Relaxed structures from a DFT study of Ti on Si's site at the Si core of the basal 90° Shockley partial in SiC (P63mc)

They can include metastable forms and reference structures, such as a clean host or a free molecule. Learned potentials proposed many of the starting structures, and made any amorphous part.

The defect in the dipole's cell (C448Si447Ti), relaxed in r2SCAN:
896
Lattice="19.5304 -20.1947 -1.4829 17.7455 20.1947 1.5496 0 0 12.3107" pbc="T T T"
C 7.011 -2.978 -0.085
Si 5.333 -2.252 -0.105
C 19.103 -17.968 -0.037
Si 20.901 -17.344 -0.037
C 15.69 -15.425 -0.016
C 20.984 -15.45 -0.012
Si 17.464 -14.801 -0.01
Si 22.776 -14.826 -0.005
C 17.501 -12.908 0.012
C 22.815 -12.921 0.022
Si 15.738 -12.276 0.013
Si 21.042 -12.286 0.02
Si 26.388 -12.314 0.046
C 10.433 -10.416 0.024
C 15.739 -10.397 0.033
C 21.053 -10.391 0.04
Si 13.967 -9.779 0.033
Si 19.273 -9.76 0.041
Si 24.618 -9.747 0.049
C 8.65 -7.951 0.005
Si 10.422 -7.356 0.038
C 31.811 -5.316 0.026
Si 6.935 -4.851 -0.033
Si 28.179 -4.575 0.036
C 33.735 -2.81 -0.009
C 28.169 -2.601 0.001
Si 31.967 -2.149 -0.024
C 26.398 -10.396 0.052
C 13.944 -7.9 0.052
C 19.251 -7.864 0.061
C 24.615 -7.83 0.065
C 29.97 -7.824 0.051
Si 15.698 -7.259 0.061
Si 21.022 -7.231 0.067
Si 26.398 -7.177 0.066
C 10.413 -5.507 0.062
C 15.646 -5.375 0.086
C 20.968 -5.339 0.089
C 26.383 -5.256 0.081
Si 12.14 -4.819 0.085
Si 17.393 -4.728 0.092
Si 22.737 -4.693 0.096
C 12.085 -2.934 0.133
C 17.278 -2.836 0.116
C 22.62 -2.8 0.126
Si 15.482 -2.22 0.126
Si 20.793 -2.188 0.12
Si 26.225 -2.076 0.133
C 20.576 -0.305 0.14
Si 18.769 0.321 0.131
Si 10.321 -2.407 0.157
C 15.255 -0.335 0.154
Si 13.427 0.278 0.199
Si 24.047 0.368 0.196
C 25.842 -0.221 0.302
C 9.897 -0.573 0.453
C 8.31 -0.557 1.099
C 29.621 -0.195 1.302
C 4.437 -2.873 1.446
Si 7.891 -2.39 1.441
Si 2.713 -2.21 1.447
C 2.932 -0.315 1.409
Si 4.76 0.295 1.363
Si 31.411 0.386 1.423
C 4.938 2.185 1.428
Si 6.778 2.769 1.437
Si 18.245 -17.332 1.504
C 23.657 -15.47 1.53
C 18.329 -15.44 1.525
Si 14.834 -14.777 1.527
Si 20.111 -14.811 1.53
C 14.859 -12.894 1.548
Si 7.769 -7.349 1.537
C 7.781 -5.493 1.52
C 30.998 -2.758 1.528
Si 34.668 -2.184 1.523
Si 29.208 -2.051 1.5
C 34.88 -0.29 1.486
Si 36.683 0.335 1.498
C 31.587 2.275 1.497
Si 33.361 2.882 1.51
Si 28.167 3.02 1.525
C 6.82 4.677 1.493
C 28.18 4.868 1.54
Si 29.95 5.45 1.538
Si 10.425 10.439 1.544
C 15.797 12.31 1.529
C 21.1 12.285 1.533
Si 17.582 12.933 1.526
Si 22.872 12.888 1.534
Si 12.239 12.976 1.528
C 17.643 14.826 1.504
C 22.909 14.765 1.51
Si 14.097 15.487 1.502
Si 19.434 15.455 1.499
C 19.554 17.352 1.467
Si 17.81 17.998 1.468
C 20.152 -12.912 1.554
C 25.488 -12.944 1.577
Si 13.094 -12.272 1.55
Si 18.384 -12.283 1.555
Si 23.712 -12.294 1.567
C 13.093 -10.406 1.567
C 18.39 -10.394 1.575
C 23.725 -10.389 1.583
Si 11.319 -9.806 1.564
Si 16.615 -9.765 1.576
Si 21.942 -9.754 1.583
Si 27.289 -9.746 1.595
C 11.305 -7.945 1.576
C 16.589 -7.875 1.597
C 21.928 -7.851 1.602
C 27.294 -7.818 1.602
Si 13.056 -7.298 1.592
Si 18.353 -7.243 1.603
Si 23.706 -7.209 1.607
Si 29.078 -7.17 1.59
C 13.021 -5.424 1.62
C 18.295 -5.356 1.626
C 23.665 -5.311 1.628
C 29.091 -5.235 1.577
Si 9.543 -4.917 1.602
Si 14.753 -4.753 1.63
Si 20.054 -4.714 1.632
Si 30.923 -4.659 1.562
Si 25.445 -4.646 1.631
C 10.509 2.085 1.649
C 21.25 2.226 1.647
C 26.431 2.389 1.638
Si 12.303 2.769 1.648
Si 17.7 2.835 1.641
Si 22.987 2.875 1.646
C 12.235 4.672 1.605
C 17.613 4.723 1.612
C 22.921 4.76 1.611
Si 8.626 5.288 1.561
Si 14.018 5.33 1.604
Si 19.378 5.361 1.608
Si 24.664 5.431 1.596
C 8.635 7.22 1.555
C 13.987 7.238 1.579
C 19.336 7.254 1.584
C 24.643 7.301 1.578
C 29.956 7.32 1.558
Si 12.201 7.864 1.57
Si 17.555 7.877 1.579
Si 22.869 7.894 1.58
Si 28.182 7.921 1.562
C 12.2 9.778 1.551
C 17.544 9.769 1.557
C 22.858 9.767 1.563
Si 15.77 10.407 1.551
Si 21.088 10.397 1.556
Si 26.401 10.381 1.566
C 9.558 -3.086 1.667
C 14.652 -2.86 1.663
C 19.934 -2.822 1.657
C 25.351 -2.746 1.669
Si 12.869 -2.26 1.682
Si 18.126 -2.203 1.657
Si 23.486 -2.158 1.67
C 17.919 -0.318 1.671
C 23.219 -0.28 1.722
Si 16.106 0.307 1.684
Si 21.419 0.336 1.683
C 15.937 2.2 1.651
C 12.577 -0.378 1.765
Si 10.705 0.186 1.892
Si 26.624 0.543 1.883
Si 7.493 0.208 2.746
Si 28.833 0.548 2.806
C 5.62 -0.358 2.873
C 19.103 -17.968 3.041
Si 20.901 -17.344 3.04
Si 6.936 -4.851 3.044
C 7.011 -2.977 2.993
Si 5.333 -2.251 2.972
C 32.237 -0.262 2.976
Si 2.073 0.323 2.956
Si 34.036 0.35 3.02
C 7.685 2.106 2.967
C 2.241 2.215 2.979
C 34.206 2.24 3.046
C 29.009 2.394 3.041
Si 4.056 2.828 2.975
Si 30.768 2.943 3.043
Si 5.93 5.333 3.034
C 14.973 14.842 3.043
C 20.288 14.811 3.042
Si 22.07 15.424 3.039
Si 16.776 15.468 3.038
C 16.894 17.365 3.012
C 15.69 -15.425 3.062
C 20.984 -15.45 3.065
Si 17.463 -14.801 3.067
Si 22.776 -14.826 3.073
C 17.501 -12.908 3.09
C 22.815 -12.921 3.099
Si 15.738 -12.276 3.091
Si 21.042 -12.286 3.098
Si 26.388 -12.314 3.123
C 10.437 -10.416 3.099
C 15.738 -10.397 3.11
C 21.053 -10.391 3.118
C 26.398 -10.396 3.13
Si 13.966 -9.779 3.11
Si 19.273 -9.76 3.118
Si 24.618 -9.747 3.127
C 8.652 -7.951 3.081
C 13.943 -7.9 3.129
C 19.251 -7.864 3.139
C 24.615 -7.83 3.143
C 29.971 -7.824 3.129
Si 10.424 -7.356 3.115
Si 15.698 -7.259 3.139
Si 21.022 -7.231 3.144
Si 26.398 -7.177 3.144
C 10.414 -5.507 3.139
C 31.811 -5.316 3.104
Si 28.179 -4.575 3.114
C 33.735 -2.81 3.068
C 28.169 -2.601 3.079
Si 31.967 -2.149 3.053
Si 9.544 2.693 3.139
C 9.527 4.627 3.119
C 14.933 4.708 3.149
C 25.546 4.831 3.136
C 30.814 4.816 3.071
Si 11.319 5.297 3.134
Si 16.707 5.35 3.145
Si 22.03 5.38 3.146
Si 27.302 5.466 3.09
C 11.308 7.22 3.111
C 16.666 7.249 3.12
C 21.995 7.267 3.122
C 27.297 7.326 3.1
Si 9.529 7.866 3.095
Si 14.88 7.872 3.114
Si 20.217 7.881 3.117
Si 25.521 7.912 3.112
C 9.534 9.789 3.083
C 14.872 9.772 3.09
C 20.205 9.766 3.085
C 25.515 9.773 3.105
Si 13.098 10.417 3.085
Si 18.433 10.403 3.089
Si 23.741 10.386 3.097
C 13.123 12.329 3.069
C 18.455 12.3 3.068
C 23.741 12.26 3.078
Si 14.916 12.946 3.064
Si 20.232 12.922 3.064
C 15.645 -5.375 3.164
C 20.968 -5.339 3.166
C 26.383 -5.256 3.159
Si 12.141 -4.819 3.163
Si 17.393 -4.728 3.169
Si 22.737 -4.693 3.174
C 12.085 -2.934 3.211
C 17.277 -2.836 3.194
C 22.62 -2.8 3.204
Si 10.322 -2.406 3.234
Si 15.482 -2.22 3.204
Si 20.793 -2.188 3.198
Si 26.225 -2.076 3.21
C 15.255 -0.335 3.231
C 20.576 -0.305 3.218
Si 18.769 0.321 3.208
C 13.244 2.17 3.2
C 18.605 2.213 3.184
C 23.868 2.259 3.191
Si 15.018 2.816 3.185
Si 20.357 2.847 3.18
Si 25.571 2.969 3.175
C 20.276 4.732 3.15
Si 13.427 0.278 3.277
Si 24.047 0.368 3.274
C 25.842 -0.221 3.379
C 9.898 -0.573 3.53
C 8.311 -0.557 4.177
C 29.621 -0.195 4.38
Si 4.759 0.295 4.44
C 4.437 -2.871 4.523
Si 7.892 -2.389 4.518
Si 2.713 -2.21 4.525
C 2.931 -0.315 4.487
Si 31.411 0.386 4.501
C 4.938 2.185 4.505
Si 6.778 2.769 4.515
C 19.553 17.357 4.542
Si 17.809 17.999 4.545
C 18.006 19.895 4.519
Si 18.245 -17.332 4.582
C 23.657 -15.47 4.608
C 18.329 -15.44 4.603
Si 14.834 -14.777 4.604
Si 20.111 -14.811 4.608
C 14.859 -12.894 4.626
C 20.152 -12.912 4.632
Si 13.094 -12.272 4.628
Si 18.384 -12.283 4.633
Si 23.712 -12.294 4.644
C 13.092 -10.406 4.645
Si 11.318 -9.807 4.643
Si 7.772 -7.348 4.614
C 7.783 -5.492 4.598
Si 30.923 -4.659 4.64
C 30.998 -2.758 4.606
Si 34.669 -2.184 4.601
Si 29.208 -2.05 4.577
C 34.88 -0.29 4.564
Si 36.683 0.335 4.575
C 31.587 2.275 4.574
Si 33.361 2.882 4.587
Si 28.167 3.02 4.602
C 6.82 4.677 4.571
C 28.18 4.868 4.617
Si 8.626 5.288 4.639
Si 29.95 5.45 4.615
C 8.635 7.22 4.633
C 29.957 7.319 4.636
Si 12.202 7.864 4.648
Si 28.184 7.921 4.639
C 12.203 9.779 4.628
C 17.53 9.77 4.624
C 22.858 9.768 4.638
Si 10.426 10.439 4.621
Si 15.764 10.408 4.623
Si 21.085 10.398 4.613
Si 26.409 10.381 4.638
C 15.795 12.311 4.605
C 21.098 12.287 4.606
Si 17.579 12.934 4.601
Si 22.872 12.888 4.61
Si 12.239 12.975 4.605
C 17.642 14.828 4.58
C 22.909 14.765 4.587
Si 14.098 15.486 4.579
Si 19.431 15.462 4.571
C 25.488 -12.944 4.654
C 18.39 -10.394 4.653
C 23.725 -10.389 4.661
Si 16.615 -9.765 4.654
Si 21.942 -9.754 4.661
Si 27.289 -9.746 4.672
C 11.304 -7.945 4.654
C 16.589 -7.875 4.674
C 21.928 -7.851 4.68
C 27.295 -7.818 4.679
Si 13.056 -7.298 4.67
Si 18.352 -7.243 4.681
Si 23.706 -7.209 4.685
Si 29.078 -7.17 4.667
C 13.02 -5.424 4.698
C 18.295 -5.356 4.704
C 23.665 -5.31 4.706
C 29.092 -5.235 4.654
Si 9.545 -4.916 4.679
Si 14.753 -4.753 4.707
Si 20.054 -4.714 4.71
Si 25.445 -4.645 4.709
C 9.559 -3.086 4.744
C 14.652 -2.86 4.74
C 19.934 -2.822 4.734
C 25.351 -2.746 4.746
Si 18.125 -2.203 4.734
Si 23.486 -2.157 4.747
C 17.919 -0.318 4.749
C 10.509 2.085 4.726
C 15.936 2.199 4.729
C 21.249 2.227 4.725
C 26.432 2.388 4.715
Si 12.303 2.769 4.726
Si 17.699 2.833 4.719
Si 22.987 2.875 4.723
C 12.236 4.672 4.682
C 17.611 4.721 4.689
C 22.922 4.759 4.688
Si 14.019 5.331 4.682
Si 19.376 5.355 4.682
Si 24.664 5.43 4.674
C 13.989 7.239 4.657
C 19.332 7.242 4.653
C 24.644 7.301 4.656
Si 17.553 7.877 4.653
Si 22.869 7.895 4.657
Si 12.869 -2.26 4.76
C 12.577 -0.378 4.843
C 23.219 -0.28 4.799
Si 16.105 0.307 4.761
Si 21.418 0.336 4.761
Si 10.706 0.186 4.97
Si 26.624 0.543 4.96
Si 7.493 0.208 5.824
Si 28.833 0.548 5.883
C 5.62 -0.357 5.951
Si 2.073 0.323 6.034
C 7.685 2.106 6.044
C 19.103 -17.968 6.118
Si 20.901 -17.344 6.118
C 15.69 -15.425 6.139
C 20.984 -15.45 6.143
Si 17.463 -14.801 6.145
Si 6.941 -4.844 6.122
C 7.014 -2.973 6.07
C 33.735 -2.811 6.146
Si 5.334 -2.25 6.05
Si 31.967 -2.149 6.131
C 32.237 -0.262 6.054
Si 34.036 0.35 6.098
C 2.241 2.215 6.057
C 34.206 2.24 6.124
C 29.009 2.394 6.119
Si 4.056 2.828 6.052
Si 30.768 2.943 6.121
C 30.813 4.816 6.149
Si 5.93 5.333 6.111
C 20.152 9.733 6.081
C 13.124 12.329 6.147
C 18.453 12.303 6.143
Si 14.917 12.945 6.142
Si 20.227 12.937 6.132
C 14.975 14.842 6.122
C 20.284 14.824 6.112
Si 22.07 15.428 6.116
Si 16.777 15.467 6.116
C 16.895 17.365 6.09
Si 22.776 -14.826 6.15
C 17.501 -12.908 6.168
C 22.815 -12.921 6.177
Si 15.738 -12.276 6.169
Si 21.042 -12.286 6.175
Si 26.388 -12.314 6.201
C 10.435 -10.416 6.179
C 15.738 -10.397 6.188
C 21.052 -10.391 6.195
C 26.398 -10.396 6.207
Si 13.965 -9.779 6.188
Si 19.273 -9.76 6.196
Si 24.618 -9.747 6.205
C 8.651 -7.951 6.16
C 13.943 -7.901 6.207
C 19.251 -7.863 6.216
C 24.615 -7.83 6.22
C 29.971 -7.824 6.207
Si 10.423 -7.356 6.193
Si 15.697 -7.259 6.216
Si 21.022 -7.231 6.222
Si 26.398 -7.177 6.222
C 10.414 -5.507 6.217
C 15.645 -5.375 6.242
C 20.968 -5.339 6.244
C 26.383 -5.256 6.236
C 31.812 -5.316 6.182
Si 12.14 -4.819 6.241
Si 17.393 -4.728 6.247
Si 28.179 -4.575 6.191
C 28.169 -2.601 6.156
Si 9.544 2.693 6.217
C 9.527 4.627 6.196
C 14.934 4.709 6.227
C 20.275 4.735 6.229
C 25.548 4.828 6.212
Si 11.319 5.297 6.211
Si 16.708 5.352 6.223
Si 22.031 5.378 6.222
Si 27.303 5.464 6.167
C 11.309 7.22 6.189
C 16.669 7.251 6.198
C 21.996 7.265 6.199
C 27.3 7.325 6.176
Si 9.529 7.866 6.172
Si 14.882 7.873 6.192
Si 20.212 7.867 6.186
Si 25.526 7.911 6.189
C 9.534 9.789 6.161
C 14.877 9.773 6.17
C 25.53 9.772 6.174
Si 13.1 10.417 6.164
Si 18.418 10.404 6.155
Si 23.76 10.387 6.167
C 23.745 12.262 6.155
Si 22.737 -4.693 6.251
C 12.085 -2.934 6.289
C 17.277 -2.836 6.272
C 22.62 -2.8 6.281
Si 10.322 -2.406 6.312
Si 15.482 -2.22 6.281
Si 20.793 -2.188 6.276
Si 26.225 -2.076 6.288
C 15.255 -0.335 6.309
C 20.576 -0.305 6.295
Si 18.769 0.321 6.286
C 13.244 2.17 6.278
C 18.605 2.213 6.262
C 23.867 2.259 6.269
Si 15.018 2.817 6.262
Si 20.357 2.848 6.258
Si 25.571 2.967 6.252
Si 13.427 0.278 6.355
Si 24.047 0.368 6.352
C 25.842 -0.221 6.457
C 9.898 -0.572 6.608
C 8.31 -0.556 7.256
C 29.621 -0.195 7.457
Si 4.759 0.295 7.518
C 4.437 -2.871 7.602
Si 7.892 -2.388 7.597
Si 2.713 -2.21 7.604
C 2.931 -0.315 7.564
C 34.88 -0.29 7.642
Si 31.411 0.386 7.579
C 4.938 2.185 7.583
Si 6.778 2.769 7.592
C 6.82 4.677 7.649
C 19.554 17.354 7.623
Si 17.81 17.998 7.623
C 18.006 19.894 7.596
Si 18.245 -17.332 7.66
C 23.657 -15.47 7.685
C 18.329 -15.44 7.681
Si 14.834 -14.777 7.682
Si 20.111 -14.811 7.686
C 14.859 -12.894 7.704
C 20.152 -12.912 7.709
C 25.488 -12.944 7.732
Si 13.094 -12.272 7.706
Si 18.384 -12.283 7.71
Si 23.712 -12.294 7.722
C 13.092 -10.406 7.723
C 18.39 -10.394 7.73
C 23.725 -10.389 7.739
Si 11.317 -9.807 7.722
Si 16.615 -9.765 7.731
Si 21.942 -9.754 7.739
Si 27.289 -9.746 7.75
C 11.304 -7.945 7.732
Si 7.772 -7.348 7.694
Si 13.056 -7.298 7.748
Si 29.078 -7.17 7.745
C 7.783 -5.492 7.676
C 29.092 -5.235 7.732
Si 30.923 -4.659 7.718
C 30.998 -2.758 7.684
Si 34.669 -2.184 7.678
Si 29.208 -2.05 7.655
Si 36.683 0.335 7.653
C 31.587 2.275 7.652
Si 33.361 2.882 7.665
Si 28.167 3.02 7.68
C 28.18 4.867 7.696
Si 8.626 5.288 7.716
Si 29.95 5.45 7.693
C 8.635 7.22 7.71
C 13.99 7.239 7.734
C 19.338 7.255 7.74
C 24.656 7.287 7.733
C 29.957 7.319 7.714
Si 12.202 7.865 7.725
Si 17.556 7.879 7.734
Si 22.883 7.877 7.735
Si 28.183 7.92 7.718
C 22.963 9.734 7.718
C 12.203 9.778 7.706
C 17.546 9.772 7.712
Si 10.427 10.439 7.699
Si 15.77 10.407 7.706
Ti 21.083 10.396 7.715
Si 26.405 10.38 7.721
C 15.797 12.31 7.685
C 21.1 12.385 7.684
Si 17.581 12.932 7.681
Si 22.885 12.904 7.688
Si 12.24 12.975 7.683
C 17.644 14.826 7.659
C 22.918 14.779 7.665
Si 14.098 15.486 7.657
Si 19.434 15.457 7.654
C 16.589 -7.875 7.752
C 21.928 -7.851 7.758
C 27.295 -7.818 7.757
Si 18.353 -7.243 7.758
Si 23.706 -7.209 7.763
C 13.02 -5.424 7.775
C 18.295 -5.356 7.781
C 23.665 -5.31 7.783
Si 9.545 -4.916 7.758
Si 14.753 -4.753 7.785
Si 20.054 -4.714 7.787
Si 25.445 -4.645 7.786
C 9.559 -3.085 7.822
C 14.652 -2.86 7.818
C 19.934 -2.822 7.812
C 25.351 -2.746 7.824
Si 12.869 -2.26 7.838
Si 18.126 -2.203 7.812
Si 23.486 -2.157 7.825
C 17.92 -0.318 7.826
Si 16.106 0.308 7.839
Si 21.418 0.337 7.838
C 10.509 2.085 7.804
C 15.937 2.2 7.806
C 21.249 2.227 7.802
C 26.431 2.388 7.794
Si 12.303 2.769 7.803
Si 17.7 2.835 7.797
Si 22.987 2.874 7.801
C 12.236 4.672 7.76
C 17.613 4.724 7.767
C 22.923 4.759 7.766
Si 14.019 5.331 7.759
Si 19.378 5.361 7.763
Si 24.67 5.422 7.752
C 12.577 -0.378 7.92
C 23.219 -0.28 7.877
Si 10.706 0.186 8.048
Si 26.624 0.543 8.039
Si 7.493 0.209 8.902
C 5.62 -0.357 9.029
Si 28.833 0.547 8.961
C 7.012 -2.978 9.148
Si 5.333 -2.251 9.128
C 32.237 -0.262 9.131
Si 2.073 0.323 9.112
C 7.685 2.107 9.122
C 2.241 2.215 9.135
Si 4.056 2.828 9.13
C 19.103 -17.968 9.196
Si 20.901 -17.344 9.196
C 15.69 -15.425 9.217
C 20.984 -15.45 9.221
Si 17.463 -14.801 9.223
Si 22.776 -14.826 9.228
C 17.501 -12.908 9.245
Si 15.738 -12.276 9.247
C 8.652 -7.951 9.24
Si 6.936 -4.851 9.2
C 33.735 -2.811 9.224
C 28.169 -2.601 9.234
Si 31.967 -2.149 9.209
Si 34.036 0.35 9.175
C 34.206 2.24 9.201
C 29.009 2.394 9.197
Si 30.768 2.943 9.199
C 30.813 4.816 9.227
Si 5.93 5.333 9.189
Si 27.303 5.464 9.246
Si 9.529 7.866 9.25
C 9.534 9.789 9.238
C 14.877 9.772 9.249
Si 13.1 10.417 9.242
C 13.124 12.329 9.225
C 18.453 12.301 9.227
C 23.744 12.262 9.234
Si 14.917 12.945 9.22
Si 20.226 12.935 9.233
C 14.975 14.842 9.199
C 20.285 14.822 9.206
Si 22.071 15.428 9.196
Si 16.777 15.467 9.195
C 16.895 17.365 9.168
C 22.815 -12.921 9.255
Si 21.042 -12.286 9.253
Si 26.388 -12.314 9.278
C 10.437 -10.416 9.26
C 15.738 -10.397 9.266
C 21.053 -10.391 9.273
C 26.398 -10.396 9.285
Si 13.966 -9.779 9.266
Si 19.273 -9.76 9.274
Si 24.618 -9.747 9.282
C 13.943 -7.9 9.285
C 19.251 -7.864 9.294
C 24.615 -7.83 9.298
C 29.971 -7.824 9.285
Si 10.423 -7.356 9.271
Si 15.698 -7.259 9.294
Si 21.022 -7.231 9.3
Si 26.398 -7.177 9.299
C 10.414 -5.507 9.295
C 15.645 -5.375 9.319
C 20.968 -5.339 9.322
C 26.383 -5.256 9.314
C 31.811 -5.316 9.259
Si 12.141 -4.819 9.318
Si 17.393 -4.728 9.325
Si 22.737 -4.693 9.329
Si 28.179 -4.575 9.269
C 17.277 -2.836 9.349
C 18.605 2.213 9.34
C 23.867 2.259 9.347
Si 9.544 2.693 9.295
Si 15.018 2.817 9.34
Si 20.357 2.848 9.336
Si 25.571 2.967 9.332
C 9.527 4.627 9.274
C 14.934 4.709 9.305
C 20.275 4.735 9.308
C 25.548 4.828 9.293
Si 11.319 5.297 9.289
Si 16.708 5.351 9.301
Si 22.031 5.378 9.303
C 11.309 7.22 9.266
C 16.669 7.251 9.277
C 21.995 7.264 9.279
C 27.3 7.325 9.256
Si 14.882 7.872 9.27
Si 20.21 7.865 9.289
Si 25.526 7.91 9.269
C 25.531 9.772 9.27
Si 18.418 10.401 9.263
Si 23.76 10.386 9.263
C 12.085 -2.934 9.367
C 22.62 -2.8 9.359
Si 10.322 -2.407 9.39
Si 15.482 -2.22 9.359
Si 20.793 -2.188 9.354
Si 26.225 -2.076 9.366
C 15.255 -0.335 9.387
C 20.576 -0.305 9.373
Si 13.427 0.278 9.432
Si 18.769 0.321 9.363
Si 24.047 0.368 9.429
C 13.244 2.17 9.355
C 20.149 9.727 9.352
C 25.842 -0.221 9.535
C 9.898 -0.573 9.686
C 8.31 -0.557 10.332
C 29.621 -0.195 10.535
C 2.932 -0.315 10.642
Si 4.76 0.295 10.596
Si 18.245 -17.332 10.737
C 4.437 -2.873 10.679
Si 7.891 -2.39 10.674
Si 2.713 -2.21 10.682
Si 29.208 -2.051 10.732
C 34.88 -0.29 10.719
Si 36.683 0.335 10.731
Si 31.411 0.386 10.656
C 4.938 2.185 10.661
C 31.587 2.275 10.73
Si 6.778 2.769 10.67
Si 33.361 2.882 10.743
C 6.82 4.677 10.726
C 17.642 14.827 10.739
C 22.909 14.765 10.743
Si 14.098 15.486 10.735
Si 19.432 15.461 10.736
C 19.553 17.356 10.703
Si 17.809 17.999 10.701
C 18.006 19.894 10.674
C 23.657 -15.47 10.763
C 18.329 -15.44 10.758
Si 14.834 -14.777 10.76
Si 20.111 -14.811 10.763
C 14.859 -12.894 10.782
C 20.152 -12.912 10.787
C 25.488 -12.944 10.81
Si 13.094 -12.272 10.784
Si 18.384 -12.283 10.788
Si 23.712 -12.294 10.8
C 13.093 -10.406 10.802
C 18.39 -10.394 10.808
C 23.725 -10.389 10.816
Si 11.319 -9.806 10.8
Si 16.615 -9.765 10.809
Si 21.942 -9.754 10.816
Si 27.289 -9.746 10.827
C 11.305 -7.945 10.81
C 16.589 -7.875 10.83
C 21.928 -7.851 10.835
C 27.295 -7.818 10.834
Si 7.769 -7.349 10.771
Si 13.056 -7.298 10.826
Si 18.353 -7.243 10.836
Si 23.706 -7.209 10.84
Si 29.078 -7.17 10.822
C 7.781 -5.494 10.754
C 29.091 -5.235 10.809
Si 9.543 -4.917 10.835
Si 30.923 -4.659 10.795
C 30.998 -2.758 10.761
Si 34.668 -2.184 10.756
Si 28.167 3.02 10.758
C 12.236 4.672 10.838
C 17.611 4.72 10.846
C 22.922 4.758 10.845
C 28.181 4.868 10.774
Si 8.626 5.288 10.794
Si 14.019 5.331 10.837
Si 19.375 5.354 10.846
Si 24.665 5.43 10.829
Si 29.95 5.45 10.771
C 8.635 7.22 10.788
C 13.989 7.239 10.812
C 19.331 7.24 10.828
C 24.644 7.3 10.811
C 29.957 7.319 10.792
Si 12.202 7.864 10.803
Si 17.553 7.876 10.816
Si 22.869 7.894 10.813
Si 28.184 7.921 10.796
C 12.203 9.778 10.784
C 17.529 9.769 10.801
C 22.858 9.767 10.798
Si 10.427 10.439 10.776
Si 15.763 10.407 10.789
Si 21.084 10.395 10.811
Si 26.409 10.38 10.804
C 15.795 12.31 10.764
C 21.098 12.285 10.769
Si 17.58 12.934 10.762
Si 22.873 12.888 10.768
Si 12.24 12.975 10.761
C 13.021 -5.424 10.853
C 18.295 -5.356 10.859
C 23.665 -5.31 10.861
Si 14.753 -4.753 10.863
Si 20.054 -4.714 10.865
Si 25.445 -4.645 10.864
C 9.558 -3.086 10.9
C 14.652 -2.86 10.896
C 19.934 -2.822 10.889
C 25.351 -2.746 10.902
Si 12.869 -2.26 10.915
Si 18.126 -2.203 10.89
Si 23.486 -2.157 10.903
C 17.92 -0.318 10.904
Si 16.105 0.307 10.917
Si 21.418 0.336 10.916
C 10.509 2.085 10.882
C 15.936 2.199 10.884
C 21.249 2.227 10.88
C 26.432 2.388 10.872
Si 12.303 2.769 10.881
Si 17.699 2.833 10.874
Si 22.987 2.875 10.879
C 12.577 -0.378 10.998
C 23.219 -0.28 10.955
Si 10.705 0.186 11.126
Si 26.624 0.543 11.117
Si 7.493 0.208 11.979
Si 28.833 0.547 12.039
C 5.62 -0.358 12.106
C 32.237 -0.262 12.209
Si 2.073 0.324 12.189
C 7.685 2.106 12.2
C 2.241 2.215 12.213
Si 4.056 2.828 12.208
C 16.894 17.365 12.246
Si 34.036 0.35 12.253
C 34.206 2.24 12.279
C 29.009 2.394 12.275
Si 30.768 2.943 12.276
C 30.813 4.816 12.304
Si 5.93 5.334 12.266
Si 27.302 5.466 12.324
C 11.308 7.22 12.343
C 27.297 7.326 12.333
Si 9.529 7.866 12.328
Si 14.88 7.872 12.349
Si 25.521 7.912 12.346
C 9.534 9.789 12.316
C 14.872 9.772 12.329
C 20.204 9.765 12.347
C 25.515 9.773 12.34
Si 13.098 10.417 12.321
Si 18.433 10.402 12.328
Si 23.741 10.386 12.333
C 13.123 12.329 12.303
C 18.456 12.3 12.303
C 23.741 12.26 12.312
Si 14.916 12.946 12.299
Si 20.232 12.921 12.302
C 14.974 14.842 12.277
C 20.288 14.811 12.277
Si 22.07 15.424 12.273
Si 16.776 15.468 12.273
C 13.244 2.17 12.433
C 18.605 2.213 12.417
C 23.867 2.259 12.425
Si 9.544 2.693 12.372
Si 15.018 2.816 12.418
Si 20.357 2.847 12.415
Si 25.571 2.969 12.409
C 9.527 4.627 12.351
C 14.933 4.708 12.383
C 20.276 4.731 12.387
C 25.546 4.831 12.369
Si 11.319 5.297 12.366
Si 16.707 5.35 12.379
Si 22.03 5.38 12.379
C 16.666 7.249 12.356
C 21.995 7.266 12.355
Si 20.217 7.88 12.355
C 18.007 19.894 13.752
